Relaxed structures from a DFT study of B at the coincidence interface of Ru(0001) with O-terminated α-quartz SiO2(0001)

They can include metastable forms and reference structures, such as a clean host or a free molecule. Learned potentials proposed many of the starting structures, and made any amorphous part.

A periodic cell (BO48Ru91Si20), relaxed in r2SCAN with the first 25 atoms held:
160
Lattice="9.4652 2.342 0 -6.7608 7.0261 0 0.3336 -0.0335 25.4261" pbc="T T T"
Si 2.09 1.326 21.896
Si 6.592 3.058 21.914
Si 3.557 6.033 21.892
Si -1.089 5.077 21.99
O 6.552 4.449 22.728
O 3.452 4.636 22.679
O 1.813 2.608 22.83
O -4.709 7.048 22.891
O 6.249 1.89 23.028
O -1.665 6.231 23.013
O 3.222 7.204 22.991
O -0.812 3.856 23.058
Ru -3.401 7.061 24.588
Ru -0.599 7.055 24.646
Ru 7.449 2.318 24.739
Ru -0.624 2.4 24.715
Ru 2.076 2.408 24.726
Ru 4.856 2.367 24.683
Ru -1.95 4.682 24.677
Ru 0.694 4.678 24.705
Ru 3.458 4.68 24.659
Ru 6.185 4.686 24.655
Ru 2.101 7.044 24.679
Ru -5.979 7.071 24.673
Ru 4.692 7.06 24.674
Ru 1.774 0.828 1.283
Ru -2.308 3.174 1.298
Ru 0.412 3.172 1.321
Ru 3.125 3.175 1.301
Ru 5.817 3.198 1.313
Ru 8.532 3.171 1.292
Ru -3.651 5.534 1.257
Ru -0.95 5.537 1.282
Ru 1.762 5.515 1.274
Ru 4.471 5.52 1.276
Ru -2.29 7.854 1.273
Ru 0.411 7.859 1.323
Ru 3.098 7.867 1.306
Ru -0.929 2.392 3.436
Ru 1.787 2.393 3.423
Ru 4.477 2.391 3.417
Ru 7.193 2.403 3.435
Ru -2.292 4.74 3.409
Ru 0.431 4.742 3.419
Ru 3.132 4.736 3.429
Ru 5.822 4.747 3.426
Ru -6.334 7.085 3.426
Ru -3.626 7.079 3.42
Ru -0.929 7.079 3.42
Ru 1.776 7.07 3.425
Ru 4.485 7.077 3.415
Ru 1.801 0.822 5.559
Ru -2.264 3.172 5.554
Ru 0.444 3.171 5.56
Ru 3.15 3.169 5.564
Ru 5.851 3.168 5.563
Ru 8.559 3.166 5.556
Ru -3.614 5.513 5.552
Ru -0.911 5.511 5.56
Ru 1.795 5.509 5.56
Ru 4.5 5.514 5.558
Ru 3.147 7.849 5.569
Ru -2.263 7.85 5.554
Ru 0.441 7.851 5.554
Ru -0.894 2.383 7.689
Ru 1.811 2.372 7.681
Ru 4.531 2.376 7.694
Ru 7.219 2.383 7.693
Ru -2.234 4.725 7.695
Ru 0.452 4.725 7.69
Ru 3.171 4.731 7.693
Ru 5.874 4.716 7.689
Ru -6.297 7.071 7.689
Ru -3.584 7.059 7.699
Ru -0.896 7.062 7.691
Ru 1.808 7.07 7.691
Ru 4.524 7.07 7.692
Ru 1.858 0.786 9.794
Ru -2.231 3.15 9.814
Ru 0.471 3.142 9.799
Ru 3.177 3.163 9.797
Ru 5.885 3.156 9.85
Ru 8.586 3.172 9.813
Ru -3.573 5.512 9.838
Ru 1.837 5.505 9.809
Ru 4.541 5.502 9.811
Ru -2.245 7.825 9.834
Ru 0.452 7.844 9.828
Ru 3.169 7.83 9.806
Ru -0.891 5.52 9.852
Ru 4.507 2.341 11.828
Ru 1.854 2.426 11.825
Ru 0.521 4.682 11.808
Ru 3.233 4.72 11.826
Ru -6.324 7.046 11.804
Ru 4.512 7.113 11.838
Ru -0.855 2.384 11.873
Ru 7.325 2.392 11.868
Ru -2.247 4.636 11.869
Ru 5.884 4.776 11.892
Ru -0.826 7.047 11.926
Ru 1.781 7.051 11.851
Ru -3.591 7.061 12.1
O 4.301 1.224 13.568
O -3.05 3.645 13.572
O 2.147 9.138 13.565
B 2.11 3.514 13.653
O -4.535 5.761 13.677
O 0.36 6.903 13.681
O -0.863 2.333 13.835
O 1.122 4.451 13.909
Si -0.416 1.007 14.626
O 3.124 3.412 14.552
Si -3.779 4.655 14.622
Si 0.865 5.849 14.782
Si 4.166 2.183 14.875
O 1.075 1.272 15.218
O 5.594 2.799 15.276
O 2.203 6.383 15.476
O -2.684 5.388 15.554
O 4.744 6.132 15.616
O 8.155 2.922 15.902
O -0.118 5.32 15.913
O 3.535 1.381 16.115
Si 6.687 2.609 16.46
Si 3.4 6.003 16.492
Si 1.979 1.27 16.554
Si -1.526 5.029 16.615
O -0.18 8.122 17.022
O -1.611 3.492 17.096
O 3.202 4.523 17.101
O -4.943 6.903 17.304
O 1.604 2.502 17.537
O 6.423 3.659 17.656
O 3.392 6.981 17.769
O -1.586 6.014 17.89
Si 2.321 3.774 18.236
Si -2.263 2.59 18.274
Si -0.842 7.387 18.309
Si 3.883 8.344 18.463
O 4.776 1.297 18.919
O 1.198 4.748 18.869
O 6.08 5.805 19.02
O 2.578 9.051 19.091
O -1.114 2.119 19.307
O 0.321 7.121 19.403
O 3.27 3.343 19.457
O -4.424 5.781 19.571
Si 1.133 5.876 20.034
Si -0.43 0.894 20.112
Si 4.283 2.273 20.088
Si -3.579 4.549 20.191
O 2.61 6.236 20.577
O 0.982 1.347 20.724
O 5.54 3.06 20.703
O -2.125 4.934 20.772
O 3.554 1.39 21.218
O 8.057 2.747 21.297
O 0.345 5.385 21.35
O 5.062 6.282 21.409

A periodic cell (BO48Ru91Si20), relaxed in r2SCAN with the first 25 atoms held:
160
Lattice="9.4652 2.342 0 -6.7608 7.0261 0 0.3336 -0.0335 25.4261" pbc="T T T"
Si 2.09 1.326 21.896
Si 6.592 3.058 21.914
Si 3.557 6.033 21.892
Si -1.089 5.077 21.99
O 6.552 4.449 22.728
O 3.452 4.636 22.679
O 1.813 2.608 22.83
O -4.709 7.048 22.891
O 6.249 1.89 23.028
O -1.665 6.231 23.013
O 3.222 7.204 22.991
O -0.812 3.856 23.058
Ru -3.401 7.061 24.588
Ru -0.599 7.055 24.646
Ru 7.449 2.318 24.739
Ru -0.624 2.4 24.715
Ru 2.076 2.408 24.726
Ru 4.856 2.367 24.683
Ru -1.95 4.682 24.677
Ru 0.694 4.678 24.705
Ru 3.458 4.68 24.659
Ru 6.185 4.686 24.655
Ru 2.101 7.044 24.679
Ru -5.979 7.071 24.673
Ru 4.692 7.06 24.674
Ru 1.775 0.829 1.282
Ru -2.307 3.173 1.298
Ru 0.412 3.172 1.32
Ru 3.126 3.176 1.3
Ru 5.818 3.198 1.312
Ru 8.533 3.171 1.291
Ru -3.651 5.534 1.256
Ru -0.95 5.536 1.282
Ru 1.763 5.515 1.274
Ru 4.472 5.521 1.275
Ru -2.29 7.854 1.272
Ru 0.411 7.859 1.323
Ru 3.099 7.867 1.305
Ru -0.928 2.392 3.435
Ru 1.788 2.393 3.421
Ru 4.478 2.391 3.415
Ru 7.195 2.403 3.433
Ru -2.29 4.74 3.407
Ru 0.433 4.742 3.417
Ru 3.133 4.736 3.43
Ru 5.824 4.747 3.424
Ru -6.333 7.084 3.425
Ru -3.625 7.078 3.42
Ru -0.928 7.079 3.419
Ru 1.778 7.07 3.423
Ru 4.485 7.078 3.413
Ru -3.612 5.515 5.55
Ru 1.804 0.823 5.557
Ru -2.261 3.172 5.551
Ru 0.446 3.171 5.558
Ru 3.151 3.168 5.564
Ru 5.853 3.169 5.56
Ru 8.56 3.166 5.554
Ru -0.908 5.51 5.557
Ru 1.796 5.509 5.558
Ru 4.503 5.514 5.555
Ru 3.149 7.85 5.569
Ru -2.261 7.85 5.551
Ru 0.442 7.85 5.552
Ru -0.891 2.383 7.686
Ru 1.81 2.372 7.679
Ru 4.534 2.374 7.686
Ru 7.22 2.382 7.69
Ru -2.231 4.726 7.693
Ru 0.453 4.721 7.689
Ru 3.174 4.729 7.69
Ru 5.88 4.711 7.68
Ru -6.292 7.07 7.689
Ru -3.585 7.06 7.699
Ru -0.893 7.059 7.688
Ru 1.809 7.071 7.689
Ru 4.522 7.074 7.685
Ru 1.862 0.795 9.821
Ru -2.231 3.147 9.81
Ru 0.469 3.142 9.808
Ru 3.179 3.157 9.792
Ru 8.582 3.169 9.811
Ru -3.571 5.511 9.831
Ru 1.843 5.502 9.801
Ru 4.554 5.506 9.768
Ru -2.237 7.821 9.826
Ru 0.452 7.841 9.823
Ru 3.174 7.829 9.806
Ru 5.883 3.158 9.85
Ru -0.89 5.509 9.853
Ru 4.505 2.335 11.825
Ru 1.84 2.389 11.823
Ru 0.539 4.685 11.819
Ru 3.208 4.686 11.809
Ru -6.332 7.041 11.804
Ru 1.781 7.049 11.846
Ru 4.511 7.1 11.824
Ru -0.863 2.386 11.865
Ru 7.32 2.386 11.868
Ru -2.254 4.629 11.87
Ru 5.871 4.772 11.892
Ru -0.822 7.036 11.912
Ru -3.583 7.03 12.091
O 4.215 1.286 13.573
O -3.04 3.643 13.588
O 2.137 9.146 13.566
B 2.445 4.03 13.654
O -4.555 5.745 13.651
O 0.329 6.973 13.677
O -0.784 2.351 13.823
O 1.18 4.534 13.946
Si -0.385 1.012 14.626
Si -3.832 4.633 14.615
O 3.138 3.46 14.654
Si 0.8 5.915 14.791
Si 4.171 2.222 14.899
O 1.12 1.228 15.199
O 5.634 2.784 15.258
O 4.635 6.099 15.537
O -2.822 5.378 15.628
O 2.092 6.444 15.577
O -0.253 5.354 15.829
O 8.179 2.954 15.908
O 3.563 1.411 16.145
Si 6.711 2.615 16.457
Si 3.35 6.03 16.503
Si 1.997 1.29 16.552
Si -1.6 5.047 16.623
O -0.156 8.13 17.029
O -1.629 3.509 17.108
O 3.179 4.558 17.131
O -4.914 6.948 17.345
O 1.581 2.53 17.509
O 6.422 3.664 17.649
O 3.438 7.01 17.768
O -1.594 6.033 17.897
Si 2.299 3.781 18.242
Si -2.272 2.594 18.279
Si -0.837 7.401 18.311
Si -5.561 6.027 18.478
O 4.788 1.317 18.919
O 1.173 4.748 18.884
O 6.068 5.801 19.032
O 2.584 9.053 19.098
O -1.119 2.12 19.307
O 0.321 7.129 19.41
O 3.247 3.333 19.458
O -4.413 5.792 19.595
Si 1.129 5.883 20.043
Si -0.432 0.898 20.113
Si 4.278 2.28 20.09
Si -3.579 4.549 20.2
O 2.613 6.233 20.574
O 0.978 1.354 20.728
O 5.529 3.071 20.71
O -2.117 4.925 20.77
O 3.554 1.387 21.216
O 8.054 2.745 21.295
O 0.348 5.4 21.366
O 5.065 6.286 21.421

A periodic cell (BO48Ru91Si20), relaxed in r2SCAN with the first 25 atoms held:
160
Lattice="9.4652 2.342 0 -6.7608 7.0261 0 0.3336 -0.0335 25.4261" pbc="T T T"
Si 2.09 1.326 21.896
Si 6.592 3.058 21.914
Si 3.557 6.033 21.892
Si -1.089 5.077 21.99
O 6.552 4.449 22.728
O 3.452 4.636 22.679
O 1.813 2.608 22.83
O -4.709 7.048 22.891
O 6.249 1.89 23.028
O -1.665 6.231 23.013
O 3.222 7.204 22.991
O -0.812 3.856 23.058
Ru -3.401 7.061 24.588
Ru -0.599 7.055 24.646
Ru 7.449 2.318 24.739
Ru -0.624 2.4 24.715
Ru 2.076 2.408 24.726
Ru 4.856 2.367 24.683
Ru -1.95 4.682 24.677
Ru 0.694 4.678 24.705
Ru 3.458 4.68 24.659
Ru 6.185 4.686 24.655
Ru 2.101 7.044 24.679
Ru -5.979 7.071 24.673
Ru 4.692 7.06 24.674
Ru 1.775 0.834 1.286
Ru -2.307 3.179 1.3
Ru 0.412 3.175 1.317
Ru 3.125 3.18 1.3
Ru 5.819 3.202 1.314
Ru 8.533 3.176 1.292
Ru -3.651 5.538 1.259
Ru -0.949 5.54 1.283
Ru 1.762 5.518 1.274
Ru 4.472 5.525 1.278
Ru -2.289 7.859 1.277
Ru 0.411 7.863 1.325
Ru 3.099 7.871 1.306
Ru -0.925 2.402 3.443
Ru 1.786 2.404 3.432
Ru 4.478 2.401 3.423
Ru 7.195 2.413 3.441
Ru -2.289 4.75 3.413
Ru 0.433 4.75 3.421
Ru 3.133 4.746 3.43
Ru 5.826 4.755 3.427
Ru -6.334 7.096 3.427
Ru -3.624 7.089 3.42
Ru -0.928 7.089 3.424
Ru 1.778 7.078 3.427
Ru 4.486 7.087 3.42
Ru 1.804 0.841 5.566
Ru -2.26 3.189 5.563
Ru 0.448 3.187 5.569
Ru 3.152 3.185 5.563
Ru 5.851 3.184 5.569
Ru 8.561 3.183 5.569
Ru -3.614 5.532 5.554
Ru -0.907 5.528 5.563
Ru 1.796 5.525 5.573
Ru 4.502 5.531 5.562
Ru -2.26 7.869 5.566
Ru 0.444 7.867 5.56
Ru 3.149 7.868 5.572
Ru -0.883 2.412 7.704
Ru 1.814 2.4 7.696
Ru 4.527 2.396 7.706
Ru 7.215 2.407 7.697
Ru -2.24 4.75 7.689
Ru 0.454 4.744 7.693
Ru 3.173 4.749 7.689
Ru 5.873 4.744 7.684
Ru -6.289 7.102 7.689
Ru -3.599 7.091 7.705
Ru -0.901 7.09 7.701
Ru 1.808 7.087 7.696
Ru 4.525 7.086 7.695
Ru -2.235 3.186 9.816
Ru 0.495 3.177 9.841
Ru 3.181 3.198 9.797
Ru 8.584 3.186 9.807
Ru -3.576 5.54 9.829
Ru -0.884 5.538 9.844
Ru 1.847 5.506 9.817
Ru 4.527 5.517 9.83
Ru 0.462 7.866 9.823
Ru 3.177 7.87 9.786
Ru 1.851 0.851 9.879
Ru 5.89 3.179 9.853
Ru -2.234 7.854 9.868
Ru -0.865 2.408 11.837
Ru 4.522 2.432 11.845
Ru 1.825 7.047 11.818
Ru -6.338 7.062 11.813
Ru 4.505 7.14 11.809
Ru 7.319 2.427 11.87
Ru -2.253 4.661 11.872
Ru 3.216 4.721 11.868
Ru 0.464 4.804 11.88
Ru 5.919 4.806 11.885
Ru -0.828 7.07 11.921
Ru 1.878 2.441 12.022
Ru -3.623 7.009 12.024
O 0.65 6.308 13.468
O -2.152 7.875 13.48
O 8.76 2.156 13.582
O 3.434 3.08 13.56
B 0.559 3.207 13.63
O -2.978 3.684 13.648
O -4.577 5.763 13.639
O -0.561 2.413 14.01
Si 4.285 2.068 14.552
O 1.154 3.968 14.612
Si -3.954 4.592 14.592
Si -0.398 0.911 14.716
Si 0.76 5.527 14.892
O 5.638 2.765 15.104
O 4.341 6.004 15.227
O 1.089 0.969 15.3
O -0.698 5.497 15.519
O 3.511 1.559 15.858
O -3.197 5.246 15.867
O 1.819 6.243 15.853
O 8.097 2.983 15.95
Si 6.597 2.627 16.409
Si 2.058 1.347 16.527
Si 3.304 6.021 16.461
Si -1.778 5.043 16.607
O -0.26 8.153 16.987
O -1.622 3.503 17.082
O 3.332 4.596 17.208
O 1.617 2.656 17.365
O 3.607 7.177 17.525
O 6.302 3.707 17.568
O -4.661 7.162 17.552
O -1.589 6.012 17.878
Si 2.347 3.814 18.227
Si 7.175 4.905 18.229
Si -0.856 7.392 18.29
Si -5.446 6.087 18.444
O 1.211 4.783 18.846
O 4.771 1.297 18.919
O 6.088 5.769 19.032
O 2.648 9.019 19.062
O -1.125 2.03 19.209
O 0.332 7.138 19.36
O 3.21 3.283 19.467
O -4.391 5.741 19.608
Si 1.134 5.899 20.025
Si -0.421 0.857 20.078
Si 4.272 2.26 20.097
Si -3.563 4.503 20.209
O 2.619 6.239 20.563
O 0.968 1.345 20.726
O 5.517 3.063 20.712
O -2.106 4.89 20.77
O 3.556 1.366 21.224
O 8.04 2.731 21.252
O 0.337 5.416 21.337
O 5.071 6.253 21.426

A periodic cell (BO48Ru91Si20), relaxed in r2SCAN with the first 25 atoms held:
160
Lattice="9.4652 2.342 0 -6.7608 7.0261 0 0.3336 -0.0335 25.4261" pbc="T T T"
Si 2.09 1.326 21.896
Si 6.592 3.058 21.914
Si 3.557 6.033 21.892
Si -1.089 5.077 21.99
O 6.552 4.449 22.728
O 3.452 4.636 22.679
O 1.813 2.608 22.83
O -4.709 7.048 22.891
O 6.249 1.89 23.028
O -1.665 6.231 23.013
O 3.222 7.204 22.991
O -0.812 3.856 23.058
Ru -3.401 7.061 24.588
Ru -0.599 7.055 24.646
Ru 7.449 2.318 24.739
Ru -0.624 2.4 24.715
Ru 2.076 2.408 24.726
Ru 4.856 2.367 24.683
Ru -1.95 4.682 24.677
Ru 0.694 4.678 24.705
Ru 3.458 4.68 24.659
Ru 6.185 4.686 24.655
Ru 2.101 7.044 24.679
Ru -5.979 7.071 24.673
Ru 4.692 7.06 24.674
Ru 1.773 0.829 1.283
Ru -2.309 3.172 1.297
Ru 0.41 3.171 1.319
Ru 3.124 3.175 1.299
Ru 5.816 3.197 1.311
Ru 8.531 3.171 1.289
Ru -3.652 5.533 1.258
Ru -0.952 5.535 1.281
Ru 1.76 5.514 1.273
Ru 4.47 5.521 1.274
Ru -2.29 7.854 1.276
Ru 0.409 7.859 1.323
Ru 3.096 7.867 1.303
Ru -0.934 2.389 3.433
Ru 1.783 2.39 3.42
Ru 4.474 2.39 3.418
Ru 7.189 2.401 3.434
Ru -2.295 4.737 3.409
Ru 0.428 4.74 3.414
Ru 3.129 4.735 3.425
Ru 5.819 4.746 3.422
Ru -6.34 7.084 3.424
Ru -3.63 7.076 3.412
Ru -0.935 7.078 3.419
Ru 1.772 7.068 3.42
Ru 4.481 7.075 3.413
Ru -3.623 5.509 5.549
Ru -0.919 5.505 5.548
Ru 1.793 0.823 5.553
Ru -2.271 3.165 5.553
Ru 0.438 3.165 5.553
Ru 3.141 3.167 5.551
Ru 5.842 3.165 5.56
Ru 8.552 3.163 5.555
Ru 1.788 5.507 5.551
Ru 4.491 5.511 5.554
Ru -2.27 7.848 5.559
Ru 0.437 7.851 5.554
Ru 3.142 7.85 5.558
Ru -0.895 2.382 7.692
Ru 1.801 2.371 7.686
Ru 4.512 2.382 7.693
Ru 7.205 2.387 7.688
Ru -2.255 4.717 7.683
Ru 0.453 4.711 7.674
Ru 3.16 4.724 7.691
Ru 5.854 4.716 7.683
Ru -6.302 7.068 7.695
Ru -3.615 7.059 7.686
Ru -0.906 7.061 7.679
Ru 1.809 7.06 7.678
Ru 4.508 7.056 7.689
Ru 1.829 0.804 9.841
Ru -2.25 3.139 9.807
Ru 0.467 3.139 9.829
Ru 5.879 3.137 9.839
Ru 3.165 3.163 9.811
Ru 8.572 3.166 9.814
Ru -3.585 5.499 9.821
Ru -0.898 5.472 9.771
Ru 1.811 5.491 9.806
Ru 4.508 5.485 9.842
Ru -2.255 7.838 9.813
Ru 0.473 7.85 9.775
Ru 3.165 7.835 9.804
Ru 4.501 2.397 11.834
Ru 0.47 4.744 11.834
Ru -6.359 7.03 11.823
Ru 1.795 7.006 11.835
Ru -0.908 7.057 11.763
Ru 4.525 7.122 11.839
Ru 7.287 2.343 11.88
Ru -0.857 2.385 11.859
Ru 1.884 2.384 11.871
Ru -2.245 4.651 11.861
Ru 3.142 4.697 11.877
Ru 5.896 4.764 11.877
Ru -3.577 6.999 11.917
O 1.514 5.509 13.494
O 3.359 2.997 13.609
O -3.069 3.556 13.557
O 2.037 9.124 13.574
O -4.535 5.688 13.701
O -0.774 2.367 13.803
B -1.175 7.326 13.785
O -2.395 7.74 14.24
Si -0.479 1.012 14.62
Si -3.771 4.577 14.623
O -0.153 7.214 14.661
Si 4.097 2.215 14.834
Si 0.909 6.02 14.92
O 1 1.178 15.256
O 5.49 2.914 15.255
O -2.576 5.207 15.518
O 4.682 6.102 15.598
O 0.085 4.868 15.701
O 2.111 6.623 15.784
O 8.03 3.058 15.873
O 3.294 1.932 16.18
Si 6.575 2.736 16.452
Si -1.334 4.879 16.503
Si 1.838 1.402 16.607
Si 3.404 6.073 16.584
O -1.516 3.423 17.147
O 3.076 4.574 17.087
O -0.194 8.291 17.092
O -4.821 7.027 17.376
O 1.353 2.569 17.619
O 6.294 3.778 17.648
O -1.315 5.998 17.668
O 3.611 7.015 17.861
Si 2.25 3.775 18.239
Si -2.297 2.621 18.305
Si -0.786 7.391 18.28
Si -5.481 6.093 18.507
O 4.747 1.133 18.963
O 1.188 4.748 18.957
O 6.079 5.915 18.996
O 2.622 9.091 19.074
O 3.296 3.265 19.35
O -1.218 2.088 19.379
O 0.367 7.152 19.392
O -4.37 5.895 19.668
Si -0.445 0.89 20.133
Si 4.292 2.22 20.055
Si 1.138 5.911 20.07
Si -3.575 4.599 20.213
O 2.624 6.257 20.582
O 0.962 1.37 20.742
O 5.55 3.017 20.678
O -2.099 4.934 20.764
O 3.549 1.405 21.226
O 8.065 2.708 21.324
O 0.349 5.451 21.395
O 5.067 6.289 21.411

A periodic cell (BO48Ru91Si20), relaxed in r2SCAN with the first 25 atoms held:
160
Lattice="9.4652 2.342 0 -6.7608 7.0261 0 0.3336 -0.0335 25.4261" pbc="T T T"
Si 2.09 1.326 21.896
Si 6.592 3.058 21.914
Si 3.557 6.033 21.892
Si -1.089 5.077 21.99
O 6.552 4.449 22.728
O 3.452 4.636 22.679
O 1.813 2.608 22.83
O -4.709 7.048 22.891
O 6.249 1.89 23.028
O -1.665 6.231 23.013
O 3.222 7.204 22.991
O -0.812 3.856 23.058
Ru -3.401 7.061 24.588
Ru -0.599 7.055 24.646
Ru 7.449 2.318 24.739
Ru -0.624 2.4 24.715
Ru 2.076 2.408 24.726
Ru 4.856 2.367 24.683
Ru -1.95 4.682 24.677
Ru 0.694 4.678 24.705
Ru 3.458 4.68 24.659
Ru 6.185 4.686 24.655
Ru 2.101 7.044 24.679
Ru -5.979 7.071 24.673
Ru 4.692 7.06 24.674
Ru 1.762 0.834 1.286
Ru -2.321 3.18 1.296
Ru 0.399 3.178 1.322
Ru 3.114 3.182 1.302
Ru 5.804 3.205 1.313
Ru 8.52 3.178 1.294
Ru -3.663 5.541 1.261
Ru -0.963 5.543 1.284
Ru 1.75 5.522 1.275
Ru 4.46 5.526 1.277
Ru -2.303 7.86 1.273
Ru 0.398 7.865 1.326
Ru 3.085 7.874 1.307
Ru -0.958 2.408 3.439
Ru 1.758 2.407 3.422
Ru 4.449 2.41 3.426
Ru 7.164 2.418 3.436
Ru -2.32 4.754 3.411
Ru 0.404 4.757 3.419
Ru 3.105 4.751 3.436
Ru 5.793 4.759 3.435
Ru -6.362 7.1 3.431
Ru -3.655 7.094 3.425
Ru -0.959 7.095 3.423
Ru 1.749 7.085 3.428
Ru 4.457 7.092 3.415
Ru 1.756 0.846 5.569
Ru -2.312 3.195 5.553
Ru 0.4 3.195 5.568
Ru 3.105 3.194 5.574
Ru 5.803 3.195 5.574
Ru 8.515 3.19 5.567
Ru -3.661 5.538 5.562
Ru -0.958 5.535 5.56
Ru 1.751 5.532 5.561
Ru 4.453 5.539 5.569
Ru -2.31 7.878 5.557
Ru 0.394 7.875 5.558
Ru 3.103 7.876 5.581
Ru 0.407 0.078 7.705
Ru -0.959 2.413 7.687
Ru 1.75 2.406 7.689
Ru 4.461 2.413 7.712
Ru 7.154 2.417 7.69
Ru 5.797 4.749 7.712
Ru -2.306 4.756 7.689
Ru 0.386 4.754 7.687
Ru 3.115 4.76 7.715
Ru -3.659 7.094 7.709
Ru -0.959 7.1 7.688
Ru 1.745 7.11 7.685
Ru 4.462 7.095 7.697
Ru -2.311 3.188 9.786
Ru 0.38 3.18 9.8
Ru 3.106 3.207 9.842
Ru 8.497 3.207 9.816
Ru -3.654 5.551 9.849
Ru -0.977 5.558 9.835
Ru 1.742 5.551 9.763
Ru -2.322 7.861 9.814
Ru 0.368 7.884 9.822
Ru 3.095 7.861 9.8
Ru 1.79 0.838 9.861
Ru 5.803 3.201 9.877
Ru 4.451 5.531 9.876
Ru 0.34 0.035 11.804
Ru 1.709 2.43 11.837
Ru 0.431 4.719 11.778
Ru 1.674 7.098 11.824
Ru -0.94 2.416 11.868
Ru 4.441 2.399 11.876
Ru 7.24 2.426 11.882
Ru -2.321 4.663 11.854
Ru -0.917 7.094 11.931
Ru 4.441 7.172 11.853
Ru 3.012 4.738 11.956
Ru 5.75 4.802 12.038
Ru -3.691 7.031 12.104
B 4.336 3.99 13.369
O 4.327 1.152 13.555
O 8.965 2.158 13.617
O -2.981 3.687 13.589
O 1.592 4.472 13.55
O 0.457 6.829 13.593
O -4.517 5.779 13.701
O -0.728 2.393 13.832
Si -0.234 1.076 14.618
O 4.077 3.608 14.614
Si -3.689 4.721 14.638
Si 1.087 5.676 14.561
Si 4.538 2.046 14.912
O 1.312 1.327 15.078
O 6.097 2.205 15.238
O 2.307 6.332 15.379
O -2.53 5.467 15.476
O 0.049 5.055 15.617
O 4.87 6.227 15.679
O 8.477 3.027 16.003
O 3.688 1.483 16.139
Si 2.105 1.341 16.487
Si 7.033 2.548 16.513
Si -1.317 5.04 16.465
Si 3.469 6.049 16.461
O -1.539 3.569 17.078
O 3.278 4.588 17.112
O -4.869 6.991 17.267
O 0.304 8.207 17.348
O 1.656 2.573 17.433
O 6.476 3.741 17.457
O -1.265 6.105 17.668
O 3.395 7.075 17.694
Si -2.229 2.629 18.196
Si 2.372 3.806 18.197
Si -5.526 6.064 18.406
Si -0.663 7.42 18.369
O 4.855 1.272 18.882
O 1.236 4.758 18.854
O 6.105 5.791 18.994
O 2.645 9.078 19.086
O -1.109 2.104 19.239
O 3.296 3.298 19.405
O -4.363 5.787 19.5
O 0.277 7.071 19.624
Si -0.422 0.914 20.092
Si 4.304 2.233 20.054
Si 1.149 5.807 20.088
Si -3.564 4.544 20.16
O 2.627 6.202 20.576
O 0.968 1.385 20.738
O 5.53 3.039 20.707
O -2.11 4.938 20.755
O 3.541 1.361 21.175
O 8.051 2.767 21.268
O 0.389 5.255 21.393
O 5.058 6.305 21.382
